Relaxed point defects in CNbTi (P3m1)

Each is one defect in a periodic cell, named by the atoms that it adds and removes. Nearby atoms may have rearranged, and its site needn't be the most stable one. Unless it was free, the lattice is the bulk crystal's, which may come from another functional.

One C vacancy (C17Nb18Ti18, net moment 6 μB), relaxed in r2SCAN:
53
Lattice="-9.2567 0 0 4.6284 -8.0166 0 0 0 9.8907" pbc="T T T"
C -6.162 -5.356 0.014
C -3.095 -5.356 0.014
C 0 -5.344 0.002
C -7.719 -2.658 0.014
C -4.628 -2.672 0.016
C -1.537 -2.658 0.014
C -6.186 -0.002 0.014
C -3.071 -0.002 0.014
Nb -1.55 -6.239 1.249
Nb 1.55 -6.239 1.249
Nb 0 -3.554 1.249
Nb -4.628 -6.211 1.33
Nb -6.174 -3.565 1.271
Nb -3.082 -3.565 1.271
Nb -7.693 -0.903 1.33
Nb -4.628 -0.887 1.271
Nb -1.564 -0.903 1.33
Ti -3.097 -7.133 3.791
Ti 0 -7.137 3.776
Ti 3.097 -7.133 3.791
Ti -4.628 -4.46 3.767
Ti -1.553 -4.448 3.776
Ti 1.553 -4.448 3.776
Ti -6.177 -1.778 3.767
Ti -3.08 -1.778 3.767
Ti 0 -1.768 3.791
C 0 -5.344 4.941
C -6.169 -5.346 4.955
C -3.088 -5.346 4.955
C -7.714 -2.67 4.955
C -4.628 -2.672 4.955
C -1.543 -2.67 4.955
C -6.173 -0.001 4.955
C -3.083 -0.001 4.955
C 0 0 4.974
Nb -4.628 -6.232 6.241
Nb -1.538 -6.232 6.233
Nb 1.538 -6.232 6.233
Nb -6.172 -3.563 6.219
Nb -3.085 -3.563 6.219
Nb 0 -3.569 6.233
Nb -7.712 -0.892 6.241
Nb -4.628 -0.89 6.219
Nb -1.545 -0.892 6.241
Ti -3.016 -7.086 8.662
Ti 0 -7.119 8.727
Ti 3.016 -7.086 8.662
Ti -4.628 -4.477 8.742
Ti -1.537 -4.457 8.727
Ti 1.537 -4.457 8.727
Ti 0 -1.862 8.662
Ti -6.192 -1.77 8.742
Ti -3.065 -1.77 8.742
